Relaxed surfaces of BaCaFeCu3As4 (Cmmm)

Miller indices refer to the conventional cell with roughly a = 8.2 Å, b = 8.2 Å, c = 11.5 Å. A slab's termination, or an adsorbate's site, needn't be the most stable one. Unless it was free, the lattice is the bulk crystal's, which may come from another functional.

A (001) slab with As8Ca2Cu6Fe2 beyond the crystal's formula (48 As, 10 Ba, 12 Ca, 36 Cu and 12 Fe atoms, net moment 13.1 μB), relaxed in r2SCAN:
118
Lattice="8.1107 0 0 0 8.1606 0 0 0 51.1566" pbc="T T F"
Ba 0 6.021 8.334
As 2.097 4.063 9.771
As 6.014 4.063 9.771
As 1.943 8.156 9.784
As 6.167 8.156 9.784
Cu 4.055 0 11.032
Cu 2.032 2.031 11.069
Cu 6.079 2.031 11.069
Cu 0 4.052 11.104
Fe 4.055 4.061 11.126
Cu 2.026 6.106 11.105
Cu 6.085 6.106 11.105
Fe 0 8.152 11.18
As 0 1.995 12.468
As 4.055 2.053 12.49
As 0 6.136 12.511
As 4.055 6.082 12.453
Ca 2.004 4.07 13.77
Ca 6.107 4.07 13.77
Ca 2.062 8.152 13.773
Ca 6.049 8.152 13.773
As 0 2.001 15.088
As 4.055 2.07 15.103
As 4.055 6.078 15.082
As 0 6.153 15.117
Fe 0 0.003 16.433
Fe 4.055 4.079 16.429
Cu 2.025 2.04 16.482
Cu 6.085 2.04 16.482
Cu 0 4.074 16.475
Cu 2.036 6.121 16.482
Cu 6.075 6.121 16.482
Cu 4.055 8.154 16.474
As 1.98 0 17.807
As 6.131 0 17.807
As 2.077 4.079 17.806
As 6.033 4.079 17.806
Ba 4.055 2.012 19.689
Ba 0 2.067 19.685
Ba 0 6.093 19.686
Ba 4.055 6.147 19.685
As 2.077 4.08 21.573
As 6.034 4.08 21.573
As 1.979 8.16 21.573
As 6.132 8.16 21.573
Fe 0 0 22.948
Cu 4.055 0 22.898
Cu 2.028 2.04 22.892
Cu 6.083 2.04 22.892
Cu 0 4.08 22.897
Fe 4.055 4.08 22.948
Cu 2.027 6.12 22.892
Cu 6.083 6.12 22.892
As 0 2.01 24.278
As 4.055 2.07 24.279
As 4.055 6.09 24.278
As 0 6.15 24.279
Ca 2.053 0 25.578
Ca 6.058 0 25.578
Ca 2.002 4.08 25.578
Ca 6.108 4.08 25.578
As 0 2.011 26.878
As 4.055 2.07 26.879
As 4.055 6.091 26.878
As 0 6.151 26.879
Fe 0 0 28.209
Fe 4.055 4.081 28.209
Cu 4.055 0 28.259
Cu 2.027 2.041 28.265
Cu 6.083 2.041 28.265
Cu 0 4.08 28.259
Cu 2.028 6.121 28.265
Cu 6.083 6.121 28.265
As 1.979 0.001 29.584
As 6.132 0.001 29.584
As 2.077 4.081 29.584
As 6.034 4.081 29.584
Ba 4.055 2.013 31.472
Ba 0 2.068 31.47
Ba 0 6.094 31.471
Ba 4.055 6.149 31.468
As 1.98 0 33.349
As 6.131 0 33.349
As 2.077 4.081 33.351
As 6.033 4.081 33.351
Cu 4.055 0.007 34.683
Cu 2.036 2.04 34.674
Cu 6.075 2.04 34.674
Cu 0 4.087 34.681
Fe 4.055 4.081 34.728
Cu 2.025 6.121 34.674
Cu 6.085 6.121 34.674
Fe 0 8.157 34.723
As 0 2.008 36.04
As 4.055 2.083 36.075
As 4.055 6.09 36.054
As 0 6.159 36.069
Ca 2.062 0.009 37.383
Ca 6.049 0.009 37.383
Ca 2.004 4.091 37.386
Ca 6.107 4.091 37.386
As 0 2.025 38.645
As 4.055 2.078 38.704
As 4.055 6.107 38.667
As 0 6.165 38.689
Fe 0 0.009 39.977
Fe 4.055 4.099 40.03
Cu 4.055 0 40.124
Cu 2.026 2.054 40.052
Cu 6.085 2.054 40.052
Cu 0 4.109 40.052
Cu 2.032 6.129 40.088
Cu 6.079 6.129 40.088
As 1.943 0.004 41.373
As 6.167 0.004 41.373
As 2.097 4.098 41.385
As 6.014 4.098 41.385
Ba 0 2.14 42.823

A (001) slab (16 As, 4 Ba, 4 Ca, 12 Cu and 4 Fe atoms), relaxed in r2SCAN:
40
Lattice="5.7528 0 0 0.0353 5.7527 0 0 0 39.3711" pbc="T T F"
Ba 1.508 1.499 8.378
As 4.362 1.407 9.757
As 1.434 4.353 9.757
Fe 0 0 11.141
Cu 2.927 2.909 11.123
Cu 5.758 2.887 11.106
Cu 2.922 5.74 11.106
As 1.44 1.432 12.496
As 4.38 4.353 12.483
Ca 4.311 1.461 13.807
Ca 1.487 4.302 13.807
As 1.426 1.417 15.098
As 4.361 4.334 15.082
Fe 5.786 5.75 16.423
Cu 2.893 2.875 16.477
Cu 5.767 2.877 16.478
Cu 2.912 5.749 16.478
As 4.356 1.402 17.799
As 1.429 4.347 17.799
Ba 1.466 1.457 19.692
Ba 4.322 4.295 19.679
As 4.359 1.406 21.572
As 1.432 4.351 21.572
Fe 0.002 0.002 22.948
Cu 2.876 0.003 22.893
Cu 0.021 2.876 22.893
Cu 2.895 2.878 22.895
As 1.427 1.418 24.289
As 4.362 4.336 24.273
Ca 4.301 1.45 25.565
Ca 1.477 4.292 25.565
As 1.409 1.401 26.889
As 4.348 4.322 26.876
Fe 0.001 0.001 28.23
Cu 2.862 2.845 28.248
Cu 2.865 0.012 28.266
Cu 0.029 2.865 28.266
As 4.354 1.4 29.614
As 1.426 4.345 29.614
Ba 4.28 4.254 30.994

A (001) slab with As8Ca2Cu4Fe2 beyond the crystal's formula (48 As, 10 Ba, 12 Ca, 34 Cu and 12 Fe atoms, net moment 12 μB), relaxed in r2SCAN:
116
Lattice="8.1107 0 0 0 8.1606 0 0 0 51.1566" pbc="T T F"
Ba 0 5.995 8.349
As 2.097 4.067 9.818
As 6.014 4.067 9.818
As 1.81 0.008 9.858
As 6.3 0.008 9.858
Cu 2.017 2.032 11.109
Cu 6.094 2.032 11.109
Cu 0 4.05 11.139
Cu 2.008 6.113 11.14
Cu 6.102 6.113 11.14
Fe 4.055 4.07 11.173
Fe 0 8.142 11.268
As 4.055 6.124 12.433
As 0 2.009 12.528
As 4.055 2.019 12.462
As 0 6.114 12.569
Ca 2.082 8.152 13.733
Ca 6.029 8.152 13.733
Ca 2.023 4.069 13.772
Ca 6.087 4.069 13.772
As 0 2.002 15.111
As 4.055 2.086 15.073
As 4.055 6.068 15.067
As 0 6.155 15.132
Fe 0 0.002 16.438
Cu 4.055 0 16.447
Fe 4.055 4.079 16.432
Cu 2.041 2.038 16.476
Cu 6.07 2.038 16.476
Cu 0 4.077 16.474
Cu 2.046 6.124 16.479
Cu 6.065 6.124 16.479
As 1.985 0.001 17.804
As 6.125 0.001 17.804
As 2.08 4.079 17.805
As 6.031 4.079 17.805
Ba 4.055 2.013 19.687
Ba 0 2.068 19.682
Ba 0 6.094 19.683
Ba 4.055 6.148 19.682
As 1.978 0 21.571
As 6.133 0 21.571
As 2.077 4.081 21.571
As 6.034 4.081 21.571
Fe 0 0 22.947
Cu 4.055 0 22.895
Cu 2.028 2.04 22.89
Cu 6.083 2.04 22.89
Cu 0 4.081 22.895
Fe 4.055 4.081 22.946
Cu 2.028 6.121 22.89
Cu 6.083 6.121 22.89
As 0 2.011 24.277
As 4.055 2.07 24.277
As 4.055 6.091 24.277
As 0 6.15 24.277
Ca 2.053 0 25.578
Ca 6.058 0 25.578
Ca 2.002 4.08 25.578
Ca 6.108 4.08 25.578
As 0 2.01 26.879
As 4.055 2.07 26.879
As 4.055 6.09 26.88
As 0 6.15 26.88
Fe 0 0 28.209
Fe 4.055 4.08 28.21
Cu 4.055 0 28.262
Cu 2.028 2.04 28.266
Cu 6.083 2.04 28.266
Cu 0 4.08 28.262
Cu 2.028 6.12 28.266
Cu 6.083 6.12 28.266
As 1.978 0 29.585
As 6.133 0 29.585
As 2.077 4.08 29.585
As 6.034 4.08 29.585
Ba 4.055 2.012 31.474
Ba 0 2.067 31.474
Ba 0 6.092 31.474
Ba 4.055 6.147 31.469
As 2.08 4.081 33.352
As 6.031 4.081 33.352
As 1.985 8.159 33.353
As 6.125 8.159 33.353
Cu 4.055 0 34.71
Cu 2.046 2.036 34.678
Cu 6.065 2.036 34.678
Cu 0 4.084 34.683
Fe 4.055 4.081 34.725
Cu 2.041 6.122 34.681
Cu 6.07 6.122 34.681
Fe 0 8.158 34.719
As 0 2.005 36.024
As 0 6.159 36.046
As 4.055 2.093 36.089
As 4.055 6.074 36.084
Ca 2.082 0.009 37.424
Ca 6.029 0.009 37.424
Ca 2.023 4.092 37.385
Ca 6.087 4.092 37.385
As 0 2.046 38.588
As 0 6.152 38.628
As 4.055 2.036 38.724
As 4.055 6.142 38.695
Fe 0 0.019 39.888
Cu 2.008 2.047 40.017
Cu 6.102 2.047 40.017
Cu 0 4.111 40.017
Fe 4.055 4.091 39.984
Cu 2.017 6.129 40.047
Cu 6.094 6.129 40.047
As 2.097 4.093 41.339
As 6.014 4.093 41.339
As 1.81 8.153 41.299
As 6.3 8.153 41.299
Ba 0 2.166 42.808

A (001) slab with As2Ca2 beyond the crystal's formula (18 As, 4 Ba, 6 Ca, 12 Cu and 4 Fe atoms, net moment 0.9 μB), relaxed in r2SCAN:
44
Lattice="5.7528 0 0 0.0353 5.7527 0 0 0 41.9735" pbc="T T F"
As 1.467 1.458 8.174
Ca 4.337 1.489 9.257
Ca 1.516 4.328 9.257
As 4.399 4.372 10.289
As 1.469 1.46 10.619
Fe 5.759 5.724 11.847
Cu 5.68 2.914 11.855
Cu 3 2.982 11.879
Cu 2.949 5.662 11.855
As 4.338 1.385 13.217
As 1.412 4.329 13.217
Ba 1.462 1.453 15.089
Ba 4.321 4.294 15.07
As 4.361 1.402 16.982
As 1.428 4.352 16.982
Cu 2.877 0.001 18.297
Cu 0.019 2.877 18.297
Cu 2.892 2.874 18.299
Fe 5.787 5.751 18.358
As 1.424 1.416 19.687
As 4.361 4.335 19.684
Ca 4.305 1.457 20.987
Ca 1.483 4.296 20.987
As 1.427 1.418 22.289
As 4.364 4.337 22.286
Fe 0.001 0.001 23.615
Cu 2.896 2.878 23.675
Cu 5.769 2.876 23.677
Cu 2.911 5.752 23.677
As 4.36 1.4 24.991
As 1.427 4.351 24.991
Ba 1.468 1.459 26.903
Ba 4.326 4.299 26.885
As 4.376 1.423 28.757
As 1.45 4.367 28.757
Fe 0.029 0.029 30.126
Cu 2.84 0.091 30.119
Cu 0.108 2.839 30.119
Cu 2.788 2.771 30.095
As 4.319 4.293 31.354
As 1.389 1.381 31.685
Ca 4.272 1.425 32.716
Ca 1.451 4.263 32.716
As 4.321 4.295 33.8

A (001) slab with As8Ca2Cu6 beyond the crystal's formula (48 As, 10 Ba, 12 Ca, 36 Cu and 10 Fe atoms, net moment 5.1 μB), relaxed in r2SCAN:
116
Lattice="8.1107 0 0 0 8.1606 0 0 0 51.1566" pbc="T T F"
Ba 0 6.383 8.201
As 1.369 3.966 9.704
As 6.741 3.966 9.704
As 1.969 8.136 9.941
As 6.142 8.136 9.941
Cu 1.973 2.076 11.111
Cu 6.137 2.076 11.111
Cu 1.936 5.974 11.079
Cu 6.175 5.974 11.079
Cu 4.055 0.058 11.25
Fe 0 0.015 11.28
Cu 0 4.124 11.634
As 4.055 2.213 12.42
As 4.055 6.023 12.362
As 0 1.962 12.622
As 0 6.245 12.646
Ca 2.134 0 13.744
Ca 5.976 0 13.744
Ca 2.066 4.087 13.804
Ca 6.045 4.087 13.804
As 4.055 2.064 15.028
As 4.055 6.083 15.013
As 0 1.987 15.148
As 0 6.164 15.166
Fe 4.055 4.077 16.395
Cu 4.055 8.146 16.434
Cu 2.067 2.031 16.474
Cu 6.044 2.031 16.474
Cu 0 4.071 16.471
Cu 2.076 6.137 16.477
Cu 6.035 6.137 16.477
Fe 0 8.159 16.473
As 1.998 0.003 17.814
As 6.113 0.003 17.814
As 2.082 4.082 17.782
As 6.028 4.082 17.782
Ba 4.055 2.014 19.685
Ba 0 2.069 19.678
Ba 0 6.093 19.676
Ba 4.055 6.144 19.684
As 1.977 0 21.572
As 6.134 0 21.572
As 2.075 4.08 21.568
As 6.036 4.08 21.568
Fe 0 0 22.948
Cu 4.055 0 22.894
Cu 2.027 2.041 22.89
Cu 6.083 2.041 22.89
Cu 0 4.081 22.894
Fe 4.055 4.08 22.944
Cu 2.027 6.119 22.89
Cu 6.084 6.119 22.89
As 0 2.011 24.278
As 4.055 2.071 24.277
As 4.055 6.09 24.277
As 0 6.15 24.278
Ca 2.053 0 25.578
Ca 6.057 0 25.578
Ca 2.003 4.08 25.578
Ca 6.108 4.08 25.578
As 0 2.01 26.879
As 4.055 2.071 26.88
As 4.055 6.09 26.88
As 0 6.15 26.879
Fe 0 0 28.208
Fe 4.055 4.08 28.213
Cu 4.055 0 28.263
Cu 2.027 2.041 28.266
Cu 6.084 2.041 28.266
Cu 0 4.08 28.262
Cu 2.027 6.12 28.267
Cu 6.083 6.12 28.267
As 1.977 0 29.584
As 6.134 0 29.584
As 2.075 4.08 29.588
As 6.036 4.08 29.588
Ba 4.055 2.016 31.473
Ba 0 2.067 31.48
Ba 0 6.092 31.478
Ba 4.055 6.147 31.472
As 1.998 8.157 33.342
As 6.113 8.157 33.342
As 2.082 4.078 33.374
As 6.028 4.078 33.374
Fe 0 0.001 34.683
Cu 4.055 0.014 34.722
Cu 2.076 2.024 34.68
Cu 6.035 2.024 34.68
Cu 0 4.089 34.685
Cu 2.067 6.13 34.682
Cu 6.044 6.13 34.682
Fe 4.055 4.084 34.762
As 0 1.997 35.991
As 0 6.174 36.009
As 4.055 2.078 36.144
As 4.055 6.097 36.129
Ca 2.134 0 37.412
Ca 5.976 0 37.412
Ca 2.066 4.074 37.353
Ca 6.045 4.074 37.353
As 0 1.916 38.511
As 0 6.199 38.535
As 4.055 5.947 38.737
As 4.055 2.138 38.794
Cu 0 4.036 39.523
Fe 0 8.145 39.877
Cu 4.055 8.103 39.907
Cu 1.973 6.084 40.046
Cu 6.137 6.084 40.046
Cu 1.936 2.186 40.078
Cu 6.175 2.186 40.078
As 1.969 0.024 41.216
As 6.142 0.024 41.216
As 1.369 4.195 41.452
As 6.741 4.195 41.452
Ba 0 1.778 42.956

A (001) slab with As8Ba2Cu6Fe2 beyond the crystal's formula (24 As, 6 Ba, 4 Ca, 18 Cu and 6 Fe atoms), relaxed in r2SCAN:
58
Lattice="5.7528 0 0 0.0353 5.7527 0 0 0 48.5541" pbc="T T F"
As 1.371 1.362 8.109
As 4.417 4.39 8.109
Cu 2.894 2.876 9.33
Fe 0 0 9.373
Cu 2.876 0 9.383
Cu 0.018 2.876 9.383
As 4.363 1.398 10.667
As 1.425 4.354 10.667
Ba 1.474 1.465 12.518
Ba 4.314 4.288 12.518
As 4.353 1.409 14.38
As 1.435 4.344 14.38
Cu 2.876 0 15.702
Cu 0.018 2.876 15.702
Cu 2.894 2.876 15.729
Fe 0 0 15.752
As 1.424 1.415 17.091
As 4.364 4.337 17.091
Ca 4.307 1.455 18.396
Ca 1.481 4.298 18.396
As 1.428 1.419 19.682
As 4.36 4.334 19.682
Fe 0 0 21.015
Cu 2.876 0 21.074
Cu 0.018 2.876 21.074
Cu 2.894 2.876 21.067
As 4.358 1.403 22.391
As 1.43 4.349 22.391
Ba 1.467 1.458 24.277
Ba 4.321 4.295 24.277
As 4.358 1.403 26.164
As 1.43 4.349 26.164
Fe 0 0 27.54
Cu 2.876 0 27.481
Cu 0.018 2.876 27.481
Cu 2.894 2.876 27.488
As 1.428 1.419 28.873
As 4.36 4.334 28.873
Ca 4.307 1.455 30.159
Ca 1.481 4.298 30.159
As 1.424 1.415 31.464
As 4.364 4.337 31.464
Fe 0 0 32.803
Cu 2.894 2.876 32.826
Cu 2.876 0 32.852
Cu 0.018 2.876 32.852
As 4.353 1.409 34.174
As 1.435 4.344 34.174
Ba 1.474 1.465 36.037
Ba 4.314 4.288 36.037
As 4.363 1.399 37.887
As 1.425 4.354 37.887
Fe 0 0 39.182
Cu 2.876 0 39.172
Cu 0.018 2.876 39.172
Cu 2.894 2.876 39.225
As 1.371 1.362 40.445
As 4.417 4.39 40.445

A (001) slab with As6Ca4 beyond the crystal's formula (38 As, 8 Ba, 12 Ca, 24 Cu and 8 Fe atoms, net moment 0.3 μB), relaxed in r2SCAN:
90
Lattice="5.7528 0 0 -0.0706 11.5054 0 0 0 41.9735" pbc="T T F"
As 4.302 1.306 8.116
As 1.391 4.345 8.106
As 4.283 7.311 8.147
Ca 4.268 4.305 8.902
Ca 1.432 1.494 9.083
Ca 1.404 7.185 9.132
Ca 4.219 10.062 9.298
As 1.34 10.116 10.294
As 4.314 1.438 10.525
As 1.395 4.332 10.495
As 4.272 7.189 10.554
Fe 5.716 5.749 11.845
Cu 0.037 8.658 11.846
Cu 2.779 11.44 11.843
Fe -0.024 11.478 11.824
Cu -0.002 2.867 11.869
Cu 2.857 2.88 11.879
Cu 2.842 5.736 11.879
Cu 2.733 8.705 11.879
As 1.412 1.397 13.221
As 4.329 4.336 13.224
As 1.37 7.137 13.232
As 4.311 10.088 13.197
Ba 4.294 1.442 15.07
Ba 1.433 4.293 15.078
Ba 4.26 7.211 15.064
Ba 1.402 10.044 15.069
As 1.394 1.402 16.984
As 4.324 4.347 16.983
As 1.363 7.152 16.985
As 4.293 10.103 16.978
Cu -0.017 2.875 18.3
Cu 2.859 2.875 18.305
Cu 2.844 5.75 18.298
Cu -0.052 8.628 18.294
Cu 2.828 8.63 18.3
Cu 2.807 11.502 18.294
Fe -0.034 5.752 18.355
Fe -0.069 11.503 18.356
As 4.328 1.414 19.687
As 1.391 4.336 19.689
As 4.294 7.169 19.687
As 1.356 10.087 19.687
Ca 1.447 1.456 20.986
Ca 4.27 4.297 20.989
Ca 1.412 7.209 20.985
Ca 4.235 10.049 20.987
As 4.326 1.418 22.287
As 1.389 4.336 22.287
As 4.291 7.17 22.285
As 1.354 10.091 22.286
Fe 5.751 0.002 23.618
Fe 5.716 5.754 23.618
Cu 2.875 0.003 23.679
Cu 2.854 2.876 23.673
Cu 5.734 2.877 23.68
Cu 2.838 5.755 23.675
Cu 2.823 8.631 23.668
Cu 5.699 8.63 23.674
As 1.39 1.403 24.995
As 4.319 4.353 24.988
As 1.358 7.158 24.99
As 4.288 10.104 24.99
Ba 4.28 1.462 26.905
Ba 1.422 4.295 26.91
Ba 4.249 7.213 26.895
Ba 1.389 10.063 26.903
As 4.312 4.369 28.742
As 1.353 7.169 28.75
As 1.372 1.417 28.776
As 4.27 10.109 28.753
Fe 5.706 0.028 30.149
Cu 2.903 0.065 30.13
Cu 2.949 2.8 30.095
Cu 5.645 2.848 30.128
Fe -0.033 5.756 30.129
Cu 2.841 5.77 30.095
Cu 2.825 8.626 30.094
Cu 5.684 8.639 30.104
As 1.41 4.317 31.42
As 1.369 10.068 31.448
As 4.287 7.173 31.478
As 4.342 1.39 31.68
Ca 1.463 1.443 32.676
Ca 4.278 4.32 32.841
Ca 4.251 10.012 32.891
Ca 1.415 7.2 33.072
As 1.399 4.194 33.827
As 4.291 7.161 33.868
As 1.38 10.2 33.858

A (001) slab with As8Ca4 beyond the crystal's formula (40 As, 8 Ba, 12 Ca, 24 Cu and 8 Fe atoms, net moment 0.7 μB), relaxed in r2SCAN:
92
Lattice="5.7528 0 0 -0.0706 11.5054 0 0 0 47.3864" pbc="T T F"
As 0.36 6.309 9.641
As 1.258 4.286 10.633
As 4.198 1.322 10.839
As 4.175 7.247 10.781
Ca 4.206 4.287 11.725
Ca 1.34 1.465 11.832
Ca 4.206 10.075 12.015
Ca 1.409 7.212 12.179
As 1.316 10.141 12.991
As 1.349 4.343 13.148
As 4.274 1.412 13.255
As 4.299 7.192 13.28
Cu 2.822 2.897 14.544
Cu 5.725 2.868 14.548
Fe -0.045 11.488 14.537
Cu 2.841 5.699 14.601
Fe 5.716 5.739 14.574
Cu 0.048 8.702 14.595
Cu 2.744 8.739 14.579
Cu 2.753 11.436 14.569
As 1.391 1.41 15.91
As 4.314 4.312 15.925
As 1.381 7.142 15.906
As 4.298 10.099 15.915
Ba 4.28 1.451 17.796
Ba 1.429 4.287 17.778
Ba 4.258 7.211 17.775
Ba 1.393 10.052 17.785
As 1.392 1.403 19.689
As 4.324 4.352 19.689
As 1.36 7.156 19.679
As 4.287 10.103 19.686
Cu 2.875 0 21.004
Cu 2.859 2.877 21.009
Cu 5.734 2.877 21.005
Cu 2.84 5.757 21.002
Cu -0.052 8.628 20.998
Cu 2.822 8.626 21.005
Fe -0.034 5.755 21.059
Fe -0.071 11.504 21.061
As 4.328 1.416 22.392
As 1.39 4.337 22.391
As 4.292 7.171 22.392
As 1.354 10.087 22.39
Ca 1.448 1.457 23.695
Ca 4.27 4.297 23.691
Ca 1.412 7.209 23.695
Ca 4.234 10.049 23.692
As 4.328 1.418 24.996
As 1.39 4.335 24.995
As 4.292 7.168 24.995
As 1.355 10.09 24.994
Fe 0 0.001 26.326
Fe 5.716 5.75 26.328
Cu 2.878 0 26.382
Cu 2.861 2.879 26.382
Cu 5.734 2.878 26.388
Cu 2.842 5.749 26.385
Cu -0.051 8.628 26.381
Cu 2.823 8.629 26.377
As 1.396 1.402 27.7
As 4.322 4.35 27.707
As 1.359 7.153 27.698
As 4.29 10.102 27.698
Ba 4.289 1.453 29.602
Ba 1.424 4.295 29.611
Ba 4.253 7.218 29.608
Ba 1.402 10.054 29.591
As 1.384 1.407 31.471
As 4.301 4.363 31.481
As 1.368 7.193 31.461
As 4.291 10.095 31.476
Fe 5.727 0.017 32.849
Cu 2.929 0.069 32.817
Cu 2.938 2.766 32.807
Cu 5.634 2.804 32.791
Fe -0.033 5.767 32.813
Cu 2.841 5.806 32.785
Cu -0.043 8.638 32.839
Cu 2.861 8.609 32.842
As 1.383 4.314 34.106
As 1.408 10.093 34.131
As 4.333 7.162 34.238
As 4.367 1.364 34.395
Ca 4.273 4.293 35.208
Ca 1.477 1.43 35.371
Ca 4.342 10.041 35.554
Ca 1.476 7.219 35.662
As 1.485 10.184 36.547
As 1.508 4.258 36.605
As 4.424 7.219 36.753
As 5.323 5.197 37.745

A (001) slab with As4Ca2 beyond the crystal's formula (20 As, 4 Ba, 6 Ca, 12 Cu and 4 Fe atoms, net moment 0.4 μB), relaxed in r2SCAN:
46
Lattice="5.7528 0 0 0.0353 5.7527 0 0 0 41.9735" pbc="T T F"
As 1.431 1.423 8.093
As 4.357 4.33 8.093
Ca 4.308 1.454 8.986
Ca 1.48 4.299 8.986
As 1.436 1.427 10.472
As 4.352 4.325 10.472
Fe 0 0 11.828
Cu 2.876 0 11.862
Cu 0.018 2.876 11.862
Cu 2.894 2.876 11.885
As 4.358 1.404 13.219
As 1.43 4.349 13.219
Ba 1.464 1.456 15.067
Ba 4.324 4.297 15.067
As 4.357 1.404 16.983
As 1.431 4.349 16.983
Cu 2.876 0 18.296
Cu 0.018 2.876 18.296
Cu 2.894 2.876 18.307
Fe 0 0 18.351
As 1.425 1.416 19.687
As 4.363 4.337 19.687
Ca 4.305 1.457 20.987
Ca 1.483 4.296 20.987
As 1.425 1.416 22.286
As 4.363 4.337 22.286
Fe 0 0 23.622
Cu 2.876 0 23.678
Cu 0.018 2.876 23.678
Cu 2.894 2.876 23.667
As 4.357 1.404 24.991
As 1.431 4.349 24.991
Ba 1.464 1.456 26.907
Ba 4.324 4.297 26.907
As 4.358 1.404 28.754
As 1.43 4.349 28.754
Fe 0 0 30.146
Cu 2.876 0 30.111
Cu 0.018 2.876 30.111
Cu 2.894 2.876 30.088
As 1.436 1.427 31.501
As 4.352 4.325 31.501
Ca 4.308 1.454 32.988
Ca 1.48 4.299 32.988
As 1.431 1.423 33.881
As 4.357 4.33 33.881
